Relaxed structures from a DFT study of these cases:
- a (110) superlattice of rutile TiO2 and GeO2; 3 and 1 cation planes in turn, stress-free
- rutile GeO2; stress-free

They can include metastable forms, forms that only their symmetry keeps from distorting, and reference structures, such as a clean host or a free molecule. Many lattices were held, and may come from another functional. Learned potentials proposed many of the starting structures, and made any amorphous part.

A crystal, started in the rutile structure (GeTi3O8), relaxed in PBEsol with the lattice free:
{"group": "Pmmm", "cell": {"a": 2.921, "b": 6.449, "c": 12.898}, "sites": [["Ge", "1c", 0, 0, 0.5], ["Ge", "1h", 0.5, 0.5, 0.5], ["O", "2m", 0, 0.3045, 0], ["O", "2n", 0, 0.3067, 0.5], ["O", "2s", 0.5, 0, 0.0986], ["O", "2s", 0.5, 0, 0.4056], ["O", "2t", 0.5, 0.5, 0.154], ["O", "2t", 0.5, 0.5, 0.3516], ["O", "4u", 0, 0.1953, 0.2521], ["Ti", "1a", 0, 0, 0], ["Ti", "1f", 0.5, 0.5, 0], ["Ti", "2r", 0, 0.5, 0.2526], ["Ti", "2s", 0.5, 0, 0.2519]]}

A crystal, started in the rutile structure (GeTi3O8), relaxed in r2SCAN+rVV10 with the lattice free:
{"group": "Pmmm", "cell": {"a": 2.928, "b": 6.431, "c": 12.862}, "sites": [["Ge", "1c", 0, 0, 0.5], ["Ge", "1h", 0.5, 0.5, 0.5], ["O", "2m", 0, 0.3044, 0], ["O", "2n", 0, 0.3062, 0.5], ["O", "2s", 0.5, 0, 0.0988], ["O", "2s", 0.5, 0, 0.4059], ["O", "2t", 0.5, 0.5, 0.1542], ["O", "2t", 0.5, 0.5, 0.3524], ["O", "4u", 0, 0.1956, 0.2525], ["Ti", "1a", 0, 0, 0], ["Ti", "1f", 0.5, 0.5, 0], ["Ti", "2r", 0, 0.5, 0.253], ["Ti", "2s", 0.5, 0, 0.2523]]}

A crystal, started in the rutile structure (GeTi3O8), relaxed in LDA with the lattice free:
{"group": "Pmmm", "cell": {"a": 2.902, "b": 6.39, "c": 12.782}, "sites": [["Ge", "1c", 0, 0, 0.5], ["Ge", "1h", 0.5, 0.5, 0.5], ["O", "2m", 0, 0.3041, 0], ["O", "2n", 0, 0.306, 0.5], ["O", "2s", 0.5, 0, 0.0988], ["O", "2s", 0.5, 0, 0.4055], ["O", "2t", 0.5, 0.5, 0.1538], ["O", "2t", 0.5, 0.5, 0.352], ["O", "4u", 0, 0.1958, 0.2522], ["Ti", "1a", 0, 0, 0], ["Ti", "1f", 0.5, 0.5, 0], ["Ti", "2r", 0, 0.5, 0.2526], ["Ti", "2s", 0.5, 0, 0.252]]}
